Relaxed point defects in MnZrO3 (R3c)

Each is one defect in a periodic cell, named by the atoms that it adds and removes. Nearby atoms may have rearranged, and its site needn't be the most stable one. Unless it was free, the lattice is the bulk crystal's, which may come from another functional.

One O vacancy (Mn16O47Zr16), relaxed in r2SCAN+U:
79
Lattice="5.4104 9.3711 0 0 -18.7423 0 0 6.2474 -9.6373" pbc="T T T"
Zr 0.003 -6.259 -8.922
Zr 2.711 -1.562 -8.919
Zr 0 3.11 -8.927
Zr 2.702 7.804 -8.924
O 1.067 -7.723 -7.958
O 3.61 -6.458 -7.966
O 0.721 -4.591 -7.965
O 3.795 -3.027 -7.974
O 0.91 -1.77 -7.968
O 3.427 0.118 -7.989
O 1.074 1.665 -7.959
O 3.614 2.914 -7.965
O 0.729 4.789 -7.986
O 3.786 6.356 -7.966
O 3.424 9.467 -7.97
O 0.904 -11.139 -7.944
Mn 2.705 -4.69 -7.237
Mn 5.385 -0.035 -7.175
Mn 2.72 4.679 -7.241
Mn 5.406 9.368 -7.23
Zr 0.018 -12.522 -6.535
Zr 2.699 -7.816 -6.517
Zr 0.014 -3.121 -6.511
Zr 2.706 1.553 -6.512
O 1.988 -6.142 -5.567
O 4.342 -4.569 -5.56
O 1.813 -3.312 -5.555
O 1.645 0.083 -5.557
O 4.51 1.352 -5.554
O 1.983 3.222 -5.564
O 4.329 4.796 -5.561
O 1.782 6.046 -5.553
O 4.686 7.905 -5.562
O 4.503 10.716 -5.564
O 1.616 -9.268 -5.544
Mn 2.88 -1.565 -4.927
Mn 0.003 -6.241 -4.831
Mn 2.707 7.806 -4.823
Mn 5.404 12.481 -4.824
Zr 0.022 -9.354 -4.078
Zr 2.7 -4.678 -4.106
Zr 0.026 -0.024 -4.109
Zr 2.705 4.674 -4.103
O 1.069 -10.828 -3.153
O 3.618 -9.587 -3.153
O 0.738 -7.682 -3.156
O 3.788 -6.138 -3.157
O 0.902 -4.888 -3.153
O 3.62 -0.227 -3.175
O 0.725 1.655 -3.155
O 3.417 6.342 -3.152
O 0.909 -14.269 -3.149
O 3.421 -3.034 -3.137
O 1.066 -1.461 -3.124
O 3.784 3.223 -3.15
Mn 2.725 -7.812 -2.417
Mn 5.407 -3.128 -2.42
Mn 2.708 1.549 -2.418
Mn 5.403 6.244 -2.419
Zr 0.005 -15.621 -1.699
Zr 2.707 -10.934 -1.696
Zr 0.005 -6.249 -1.691
Zr 2.699 -1.575 -1.711
O 1.629 -12.391 -0.738
O 1.985 -9.272 -0.74
O 4.334 -7.708 -0.745
O 1.802 -6.457 -0.738
O 4.695 -4.589 -0.745
O 1.627 -3.023 -0.734
O 4.501 -1.776 -0.739
O 1.988 0.101 -0.745
O 4.335 1.663 -0.745
O 1.802 2.912 -0.742
O 4.687 4.784 -0.74
O 4.499 7.596 -0.739
Mn 2.713 -4.688 -0.007
Mn 0.002 -0.008 -0.028
Mn 5.408 -0.011 -0.003
Mn 2.701 4.68 -0.005
